Relaxed surfaces of Pt2W2C (P63/mmc)

Miller indices refer to the conventional cell with roughly a = 2.9 Å, c = 19.0 Å. A slab's termination, or an adsorbate's site, needn't be the most stable one. Unless it was free, the lattice is the bulk crystal's, which may come from another functional.

A (0001) slab (2 C, 4 Pt and 4 W atoms), relaxed in RPBE:
10
Lattice="2.8984 0 0 -1.4492 2.51 0 0 0 31.4632" pbc="T T F"
Pt 1.449 0.837 7.398
W 0 0 9.538
C 1.449 0.837 10.942
W 0 0 12.341
Pt 1.449 0.837 14.515
Pt 0 1.673 16.949
W 0 0 19.123
C 0 1.673 20.522
W 0 0 21.925
Pt 0 1.673 24.066

A (0001) slab with F added as an adsorbate (14 C, 1 F, 28 Pt and 28 W atoms), relaxed in RPBE with the first 35 atoms held:
71
Lattice="-1.4492 7.5301 0 -7.2459 2.51 0 0 0 31.4632" pbc="T T F"
Pt -1.449 0.837 6.148
Pt -5.797 3.347 6.148
Pt -2.898 3.347 6.148
Pt -7.246 5.857 6.148
Pt -4.348 5.857 6.148
Pt -1.449 5.857 6.148
Pt -5.797 8.367 6.148
W 0 0 8.288
W -4.348 2.51 8.288
W -1.449 2.51 8.288
W -5.797 5.02 8.288
W -2.898 5.02 8.288
W -7.246 7.53 8.288
W -4.348 7.53 8.288
C -1.449 0.837 9.692
C -5.797 3.347 9.692
C -2.898 3.347 9.692
C -7.246 5.857 9.692
C -4.348 5.857 9.692
C -1.449 5.857 9.692
C -5.797 8.367 9.692
W 0 0 11.091
W -4.348 2.51 11.091
W -1.449 2.51 11.091
W -5.797 5.02 11.091
W -2.898 5.02 11.091
W -7.246 7.53 11.091
W -4.348 7.53 11.091
Pt -1.449 0.837 13.265
Pt -5.797 3.347 13.265
Pt -2.898 3.347 13.265
Pt -7.246 5.857 13.265
Pt -4.348 5.857 13.265
Pt -1.449 5.857 13.265
Pt -5.797 8.367 13.265
Pt -2.898 1.674 15.702
Pt -7.246 4.184 15.704
Pt -4.348 4.183 15.702
Pt -1.449 4.184 15.702
Pt -5.797 6.693 15.702
Pt -2.9 6.694 15.702
Pt -7.247 9.204 15.702
W -4.346 2.509 17.869
W -1.451 2.511 17.865
W -5.796 5.021 17.865
W -2.899 5.02 17.87
W -7.247 7.532 17.869
W -4.35 7.529 17.869
W -1.45 7.529 17.865
C -2.896 1.67 19.269
C -7.247 4.183 19.263
C -4.348 4.181 19.27
C -1.447 4.185 19.269
C -5.802 6.693 19.269
C -2.902 6.695 19.269
C -7.245 9.208 19.269
W -0.001 0.01 20.669
W -4.346 2.511 20.676
W -1.441 2.505 20.669
W -5.806 5.015 20.669
W -2.899 5.02 20.685
W -7.249 7.531 20.675
W -4.349 7.528 20.676
Pt -2.914 1.678 22.802
Pt -7.243 4.182 22.81
Pt -4.332 4.182 22.8
Pt -1.456 4.197 22.801
Pt -5.786 6.707 22.802
Pt -2.91 6.682 22.8
Pt -7.243 9.186 22.801
F -7.232 4.175 24.838
